Relaxed structures: amorphous Sn56Zr28In16 oxide

A learned potential made each cell by melting and quenching, and DFT then relaxed it at 0 K.

A cell of the glass, with its volume free (In6O65Sn19Zr9), relaxed in r2SCAN+rVV10:
99
Lattice="10.8644 0 0 0 10.8644 0 0 0 10.8644" pbc="T T T"
O 8.901 1.127 0.135
Zr 10.26 2.867 0.06
O 7.714 8.681 0.214
Zr 1.803 0.194 0.327
O 2.752 9.271 0.251
O 7.033 5.362 0.514
O 3.552 1.389 0.821
O 1.588 7.032 1.083
O 4.668 7.352 1.082
O 0.458 1.5 1.235
O 9.543 7.015 1.2
Sn 7.31 1.799 1.305
O 8.585 3.322 1.257
O 10.664 4.592 1.357
Sn 5.154 5.378 1.464
Zr 6.24 8.952 1.584
O 6.41 0.107 1.709
O 3.092 4.529 1.712
Sn 8.694 5.292 1.655
O 10.019 9.53 1.727
O 5.713 3.432 2.049
Sn 2.884 8.234 2.008
Sn 3.869 2.674 2.294
Sn 1.222 5.6 2.401
O 7.385 7.084 2.494
O 1.844 10.13 2.464
O 4.394 9.353 2.76
In 10.737 0.277 2.856
Zr 9.2 8.258 3.022
O 2.346 1.854 3.309
O 7.308 9.35 3.334
O 4.816 1.249 3.356
O 7.792 1.711 3.395
O 10.698 6.892 3.438
O 5.236 5.671 3.498
O 2.672 6.817 3.505
O 8.23 4.852 3.585
Sn 3.306 10.854 3.755
Zr 6.41 0.146 4.123
O 0.858 4.561 4.11
Sn 6.919 6.443 4.352
O 9.935 9.721 4.47
O 0.234 1.276 4.656
Sn 7.605 3.283 4.677
Zr 1.59 2.89 5.015
O 3.456 4.022 4.974
O 8.521 7.519 5.031
Sn 3.717 6.024 5.063
O 2.219 9.956 5.205
In 0.081 6.272 5.341
O 4.748 10.389 5.262
O 6.079 2.228 5.454
O 5.365 7.261 5.506
O 7.491 10.624 5.804
O 7.139 5.055 5.863
Sn 0.38 10.51 5.888
O 3.189 1.742 5.959
O 2.022 6.524 6.175
O 8.65 2.795 6.347
Zr 8.734 9.062 6.438
O 0.081 8.47 6.585
Zr 4.506 3.152 6.704
O 0.896 3.231 6.82
Sn 3.446 10.669 6.827
O 4.512 5.263 6.923
O 10.058 5.75 7.057
In 7.04 1.31 7.196
O 9.682 10.817 7.159
Sn 5.981 6.546 7.35
O 7.084 8.303 7.283
O 1.511 0.373 7.358
Sn 8.731 4.439 7.517
O 4.925 0.8 7.816
Sn 1.505 7.589 7.823
O 3.079 8.946 7.884
O 6.277 3.202 7.957
Sn 1.546 2.182 8.367
O 3.345 3.19 8.383
O 7.354 5.613 8.468
O 7.463 0.145 8.842
O 9.006 8.942 8.88
O 2.82 6.566 9.012
O 10.591 1.779 9.14
O 5.625 7.441 9.106
Sn 9.483 0.155 9.224
Sn 6.947 9.026 9.242
O 8.753 3.724 9.431
O 0.281 7.358 9.352
O 2.622 0.793 9.478
Sn 6.68 4.102 9.76
In 2.839 4.709 9.819
In 3.866 8.195 9.799
In 4.729 0.955 9.937
O 1.199 3.529 9.99
O 0.188 10.129 10.199
O 5.341 9.786 10.298
O 4.811 4.761 10.389
O 6.259 2.259 10.517
Zr 10.075 8.326 10.635

A cell of the glass, with its volume free (In6O67Sn19Zr10), relaxed in r2SCAN+rVV10:
102
Lattice="11.1382 0 0 0 11.1382 0 0 0 11.1382" pbc="T T T"
O 7.107 2.915 0.049
O 4.58 8.685 0.2
O 10.421 10.382 0.325
O 2.318 0.057 0.639
Sn 0.312 0.895 0.599
O 9.706 1.961 0.65
O 1.549 2.622 0.635
O 4.523 2.076 0.811
Zr 4.913 6.566 0.903
O 9.745 7.33 1.183
O 6.745 7.668 1.201
Zr 2.531 9.138 1.35
O 9.245 4.353 1.445
O 1.249 5.314 1.358
Sn 8.167 6.162 1.382
O 3.053 7.222 1.638
Zr 6.094 9.532 1.599
O 4.062 4.782 1.676
Sn 5.63 3.427 1.779
O 6.445 5.265 1.795
Sn 9.909 9.21 1.758
O 8.03 10.211 1.984
Zr 2.824 1.885 2.147
O 0.78 9.03 2.337
Sn 9.13 2.55 2.482
O 4.157 9.86 2.531
O 0.863 0.987 2.576
In 10.818 5.227 2.672
O 7.224 2.757 2.891
Zr 2.702 5.709 3.029
O 2.317 3.59 3.233
O 4.596 2.338 3.333
O 9.078 6.086 3.523
O 10.634 3.255 3.59
O 4.537 6.989 3.683
O 6.391 9.182 3.671
O 9.343 0.938 3.752
O 0.945 6.441 3.779
O 9.671 9.218 3.777
Sn 8.043 10.367 4.071
In 0.511 8.421 4.375
Sn 4.481 8.963 4.398
O 6.667 0.637 4.523
Sn 0.143 1.43 4.468
O 2.241 1.468 4.706
O 5.459 4.239 4.786
O 2.461 9.052 4.771
Zr 6.69 2.697 4.904
Zr 3.455 3.213 4.932
O 3.193 5.273 5.029
O 8.269 3.961 5.348
Sn 9.06 5.978 5.494
Sn 5.058 6.056 5.471
O 4.48 10.512 5.736
O 0.287 10.889 5.655
O 7.14 6.511 5.829
O 10.378 7.664 5.859
In 2.401 10.778 5.962
O 5.037 7.965 6.15
O 7.497 9.82 6.098
O 4.818 1.988 6.275
O 10.627 2.146 6.315
Sn 6.147 0.266 6.493
O 7.499 1.861 6.647
O 2.661 3.514 6.837
O 10.001 5.058 7.012
Sn 6.885 8.144 7.024
Sn 9.039 3.172 7.089
O 2.226 6.896 7.225
O 4.859 5.36 7.443
Sn 10.259 8.737 7.565
O 2.118 0.806 7.7
Zr 10.95 0.719 7.826
O 8.635 7.539 7.801
Sn 2.886 5.201 7.948
O 9.531 10.517 7.87
O 0.98 9.626 7.971
Zr 3.693 2.208 8.101
O 6.06 10.989 8.406
O 8.062 4.214 8.559
O 3.466 9.289 8.676
O 9.622 2.175 8.78
O 5.408 2.891 8.91
Sn 1.832 7.886 8.91
O 6.234 7.992 8.857
In 9.566 5.98 8.981
O 10.959 7.503 8.995
In 6.183 4.832 9.095
O 2.667 3.61 9.316
O 3.908 0.742 9.593
Sn 5.251 9.517 9.563
Zr 2.26 10.8 9.613
O 0.593 0.843 9.734
O 2.175 6.041 9.746
O 10.711 4.437 10.035
In 5.841 1.44 10.335
O 4.943 5.787 10.312
Sn 8.962 3.424 10.458
O 8.166 5.577 10.548
O 1.791 8.963 10.607
Sn 1.471 4.392 10.778
O 6.191 10.669 11.016

A cell of the glass, with its volume free (In4O66Sn20Zr10), relaxed in r2SCAN+rVV10:
100
Lattice="10.8842 0 0 0 10.8842 0 0 0 10.8842" pbc="T T T"
O 1.173 0.699 0.277
Sn 8.352 9.492 0.404
Sn 4.032 2.211 0.478
Zr 6.696 6.889 0.634
O 6.314 9.129 0.599
Sn 10.306 1.737 0.689
In 6.99 3.117 0.721
Sn 0.401 4.916 0.654
Sn 1.013 8.207 0.719
O 3.746 0.146 0.981
Zr 3.532 6.005 1.236
O 8.961 0.306 1.335
O 10.643 6.676 1.496
O 10.157 3.588 1.752
O 5.381 2.537 1.859
O 2.624 7.774 1.87
O 2.643 2.283 2.046
O 1.877 4.902 2.043
O 5.077 7.138 2.004
Sn 1.955 0.354 2.148
O 0.725 9.621 2.243
O 8.915 8.738 2.393
O 7.475 6.347 2.534
O 0.075 1.255 2.715
O 7.64 3.34 2.713
O 4.288 4.877 2.826
Zr 9.426 6.816 3.174
Zr 9.736 10.368 3.325
Sn 9.424 3.002 3.54
Sn 2.746 3.722 3.457
O 3.09 10.281 3.59
Zr 5.667 6.252 3.738
In 5.984 2.784 3.87
O 8.693 1.162 3.977
O 0.453 7.447 4.04
In 2.398 8.263 3.975
O 9.471 4.921 4.28
O 4.012 2.602 4.647
O 5.817 0.794 4.715
O 3.951 7.058 4.764
O 5.912 4.643 4.953
O 8.005 9.873 5.026
O 1.99 1.398 5.144
O 9.102 7.411 5.104
O 10.786 10.227 5.055
Sn 3.863 0.397 5.163
O 2.073 4.355 5.169
O 6.404 7.424 5.172
O 10.463 2.777 5.283
Sn 7.608 0.796 5.693
O 7.614 2.856 5.725
Sn 0.013 7.912 5.981
Sn 0.312 1.02 6.127
O 1.843 8.647 6.068
Sn 9.772 4.439 6.261
Sn 7.783 8.356 6.283
O 4.108 9.559 6.324
Sn 4.857 7.648 6.537
Zr 2.868 3.157 6.562
Sn 6.473 4.184 6.833
O 0.087 5.974 6.753
O 9.354 0.72 7.033
O 3.568 1.077 7.04
O 8.17 5.417 7.212
O 9.475 8.662 7.305
O 1.155 2.458 7.446
O 4.794 3.202 7.468
O 5.435 5.791 7.544
O 6.75 0.832 7.57
O 6.377 8.437 7.62
O 9.654 3.378 8.008
O 3.459 7.374 8.048
Zr 2.628 9.273 7.966
O 1.117 10.784 7.98
O 2.556 4.724 8.123
Sn 4.979 1.282 8.439
O 0.807 8.21 8.361
O 7.138 3.34 8.591
In 1.036 6.137 8.6
Zr 8.394 1.592 8.697
Zr 10.264 9.81 8.78
Sn 4.137 5.547 9.03
O 4.369 10.238 9.065
Sn 8.571 4.67 9.198
Sn 1.304 1.697 9.287
O 10.292 1.032 9.478
O 3.245 1.943 9.531
O 8.348 10.437 9.463
O 10.239 5.528 9.837
O 5.76 1.716 10.259
O 2.435 8.965 10.283
O 8.702 2.67 10.542
O 4.74 6.894 10.457
O 0.715 3.176 10.552
O 1.803 6.249 10.638
O 8.221 7.618 10.604
O 7.218 5.05 10.693
O 10.392 9.12 10.655
O 4.095 4.356 10.774
Zr 4.365 9.411 10.855

A cell of the glass, with its volume free (In6O65Sn19Zr9), relaxed in r2SCAN+rVV10:
99
Lattice="10.7642 0 0 0 10.7642 0 0 0 10.7642" pbc="T T T"
O 8.953 3.923 0.028
O 2.358 0.464 0.119
Sn 2.383 2.739 0.209
Sn 0.748 5.628 0.277
O 4.616 6.512 0.277
Sn 4.229 10.457 0.275
O 5.765 1.204 0.636
O 3.187 8.732 0.575
Zr 1.068 9.083 0.562
O 7.34 6.001 0.685
O 8.822 0.956 0.845
O 0.494 2.233 0.988
O 9.915 8.275 1.026
O 7.472 9.331 1.317
O 1.982 4.47 1.472
O 1.408 7.159 1.512
O 6.384 3.713 1.55
Sn 8.344 4.633 1.82
O 3.492 2.391 1.889
O 10.168 5.507 1.871
O 0.18 10.393 1.894
In 3.505 7.019 1.971
O 4.467 10.512 2.31
Zr 5.372 1.994 2.468
Sn 9.096 9.456 2.479
Zr 10.583 1.477 2.816
O 4.159 5.072 2.835
O 5.384 7.424 2.94
O 8.905 3.039 3.019
Sn 2.646 3.798 3.253
In 0.462 6.661 3.365
Sn 5.491 9.333 3.529
O 9.014 0.399 3.634
O 7.675 5.476 3.648
O 2.432 7.513 3.809
O 1.035 2.739 3.87
Sn 5.705 5.648 3.917
O 10.075 8.392 3.934
O 6.024 0.719 4.043
O 7.44 9.151 4.027
O 6.082 3.47 4.219
O 0.902 0.207 4.301
O 3.657 2.372 4.393
O 1.867 5.128 4.61
O 10.025 5.466 4.69
Sn 8.087 3.558 4.804
Sn 7.634 0.081 5.111
O 4.364 8.982 5.101
Sn 2.226 1.243 5.374
O 4.693 5.972 5.608
Zr 0.056 9.449 5.595
Sn 2.814 6.838 5.663
O 9.724 2.904 5.814
In 5.234 2.27 5.882
Sn 8.824 6.494 5.87
O 7.383 1.927 6.034
Zr 0.539 4.271 6.021
O 7.022 7.271 6.047
O 0.87 7.62 6.034
O 7.578 4.789 6.334
O 9.311 10.713 6.29
O 3.928 0.701 6.446
O 1.692 2.72 6.589
O 1.473 10.486 6.709
O 6.551 10.157 6.755
O 9.38 8.238 6.857
Sn 4.463 9.529 7.001
O 4.757 3.751 7.179
O 1.962 5.36 7.187
O 10.018 5.588 7.3
O 3.061 8 7.271
Zr 5.905 5.758 7.414
Zr 9.084 1.658 7.468
Sn 7.478 8.593 7.682
O 5.52 7.989 7.974
In 0.57 7.186 8.119
Sn 3.106 4.046 8.34
O 9.606 3.32 8.462
O 4.267 5.759 8.545
Zr 1.792 0.269 8.649
O 7.642 6.714 8.57
O 10.643 1.086 8.753
O 3.584 9.949 8.824
O 2.653 2.111 8.978
Sn 8.71 4.999 8.97
O 7.961 1.36 9.12
O 6.71 4.471 9.056
In 3.771 7.641 9.402
O 8.288 9.327 9.365
O 0.792 9.362 9.391
O 1.31 4.111 9.767
O 9.961 6.358 9.843
O 1.769 6.931 9.765
O 5.757 9.665 10.099
O 4.06 3.724 10.237
Zr 9.783 2.142 10.322
Sn 7.327 0.037 10.559
In 8.248 7.691 10.693
Sn 5.648 4.843 10.753

A cell of the glass, with its volume free (In6O67Sn19Zr10), relaxed in r2SCAN+rVV10:
102
Lattice="10.9433 0 0 0 10.9433 0 0 0 10.9433" pbc="T T T"
O 3.179 1.582 0.162
O 9.288 10.675 0.393
O 10.917 1.64 0.532
Sn 7.566 9.677 0.477
In 10.54 6.56 0.562
O 3.888 5.305 0.74
O 6.255 8.016 0.836
Sn 5.121 1.202 0.852
Zr 0.215 10.192 0.992
O 6.216 3.001 1.112
O 4.376 10.176 1.187
O 7.003 0.49 1.297
Zr 1.744 2.636 1.311
O 8.545 6.825 1.28
Zr 8.849 1.585 1.572
O 8.915 3.675 1.903
O 6.28 5.49 1.87
O 1.68 0.273 2.296
O 0.328 5.798 2.383
O 10.764 8.628 2.39
O 2.508 8.484 2.472
O 7.863 9.161 2.494
Zr 4.197 5.35 2.637
O 3.032 3.456 2.66
Zr 7.051 7.196 2.731
O 9.975 0.239 2.846
Sn 7.054 3.883 2.826
O 4.613 1.227 2.852
Zr 3.41 10.17 2.996
O 0.468 2.619 3.065
O 7.683 2.004 3.326
O 4.989 7.205 3.275
Zr 1.199 7.326 3.436
In 10.157 4.359 3.463
Sn 9.444 9.317 3.764
O 5.293 3.948 3.875
O 8.05 5.393 3.892
Sn 0.62 0.831 4.04
O 2.749 5.974 4.008
O 5.203 9.937 4.08
In 6.612 0.522 4.257
Sn 3.84 2.56 4.326
O 9.521 7.507 4.576
O 2.65 0.795 4.677
O 6.918 7.863 4.734
O 0.357 9.729 4.758
Sn 4.961 8.161 5.106
O 3.042 9.085 5.099
O 8.373 10.406 5.084
O 10.041 3.737 5.384
O 1.021 6.983 5.436
O 5.093 1.328 5.587
O 2.695 3.569 5.691
Sn 8.101 6.584 5.681
O 10.867 1.223 5.867
O 7.803 1.942 6.05
Zr 2.595 5.78 6.24
O 4.582 6.5 6.189
Sn 3.648 10.753 6.303
O 6.813 4.994 6.365
Sn 1.166 8.754 6.382
Sn 9.066 0.513 6.661
In 0.775 3.018 6.746
Sn 8.458 3.728 6.749
O 5.111 9.38 6.82
O 9.216 5.612 6.972
O 1.948 10.344 7.349
O 1.181 4.941 7.412
O 7.201 7.389 7.366
In 5.967 1.516 7.644
O 2.394 7.526 7.551
O 7.287 10.826 7.592
O 3.91 1.144 7.81
Sn 5.659 5.914 7.847
O 10.872 8.306 7.918
O 9.904 3.046 8.009
O 7.078 3.146 8.179
In 10.643 6.19 8.245
O 3.822 5.145 8.349
Sn 6.644 9.092 8.288
O 9.866 0.169 8.404
O 1.287 2.048 8.701
O 5.584 7.519 9.23
Sn 2.645 0.694 9.305
Zr 1.618 8.55 9.346
O 3.425 9.763 9.429
Sn 10.352 1.734 9.492
O 6.451 5.143 9.685
O 1.047 6.402 9.811
O 8.106 8.527 9.77
O 5.586 1.763 9.862
O 9.308 5.869 9.897
O 6.043 10.055 10.023
Sn 2.789 5.447 10.078
O 1.151 10.561 10.142
Sn 6.889 3.24 10.154
O 8.617 2.3 10.513
Zr 7.548 6.693 10.463
O 3.058 7.506 10.518
Sn 4.604 8.719 10.699
O 1.584 4.036 10.936
O 0.232 8.448 10.895

A cell of the glass, with its volume free (In6O65Sn19Zr9), relaxed in r2SCAN+rVV10:
99
Lattice="10.7201 0 0 0 10.7201 0 0 0 10.7201" pbc="T T T"
Zr 5.411 4.714 0.147
Sn 4.252 0.665 0.261
O 6.311 8.759 0.283
O 10.166 9.771 0.293
Sn 8.438 2.399 0.514
O 9.336 4.387 0.713
O 4.189 6.779 0.663
O 8.995 7.431 0.939
O 1.657 7.644 1.029
O 6.825 3.357 1.144
O 1.62 4.182 1.171
O 8.37 0.442 1.288
O 10.513 2.025 1.259
O 2.809 1.734 1.38
O 6.462 6.074 1.535
O 1.527 10.126 1.813
O 4.627 10.302 1.835
O 4.421 4.353 1.939
Sn 5.51 7.839 1.93
Sn 10.318 0.106 2.134
In 10.355 4.223 2.499
Zr 2.988 3.329 2.9
In 6.394 4.532 2.934
Sn 9.057 7.231 2.879
O 7.199 8.415 2.871
Zr 2.012 7.848 3.053
O 3.973 8.327 3.107
O 9.723 9.167 3.194
Zr 3.356 0.066 3.307
O 4.441 1.874 3.341
O 0.232 6.505 3.264
O 8.484 5.328 3.401
O 1.204 4.029 3.821
O 7.639 0.641 4.103
O 2.132 1.65 4.06
O 9.602 2.966 4.091
O 10.449 0.488 4.244
O 2.696 6.298 4.172
O 1.943 9.475 4.27
O 6.454 3.133 4.388
Sn 7.931 9.505 4.393
O 6.065 5.996 4.526
O 3.82 3.979 4.736
O 8.701 7.641 4.862
O 4.431 0.072 5.108
Sn 0.543 2.16 5.139
Zr 8.022 2.228 5.216
Zr 4.791 2.19 5.331
Zr 0.972 5.533 5.251
Sn 8.025 5.809 5.387
Sn 4.275 5.87 5.452
Sn 0.384 9.688 5.495
O 0.832 7.766 5.924
O 6.738 9.285 5.948
O 9.897 5.501 6.123
O 4.036 7.654 6.33
O 0.995 3.669 6.354
O 7.737 4.099 6.446
O 9.317 9.697 6.508
O 6.484 1.7 6.55
Sn 4.84 9.52 6.62
O 0.962 0.568 6.675
O 9.533 2.019 6.723
O 2.3 5.757 6.842
O 3.288 2.224 6.861
O 7.287 6.685 7.026
O 4.866 4.747 7.052
O 2.872 9.624 7.196
Sn 2.104 7.756 7.494
Sn 7.808 8.566 7.571
In 10.014 3.877 7.694
In 2.923 3.989 7.918
O 4.845 0.381 8.017
Sn 6.675 4.95 7.98
Sn 2.741 0.684 8.075
In 9.994 0.477 8.204
O 5.878 8.73 8.186
Zr 6.601 1.421 8.591
O 0.773 8.807 8.673
O 8.606 4.898 8.828
O 8.055 10.326 8.804
O 1.011 3.42 8.976
O 6.156 3.365 9.137
O 2.969 7.141 9.141
O 8.714 2.034 9.303
O 8.627 7.851 9.267
O 1.026 0.661 9.491
O 6.084 6.081 9.523
O 3.279 1.919 9.62
In 4.845 7.875 9.661
O 0.496 6.066 9.766
O 3.571 4.565 9.876
O 3.313 9.824 10.044
Sn 9.31 6.11 10.199
O 6.092 0.997 10.448
Sn 1.372 9.327 10.523
Sn 1.481 2.45 10.666
Zr 2.24 5.914 10.704
Sn 8.207 9.34 10.719
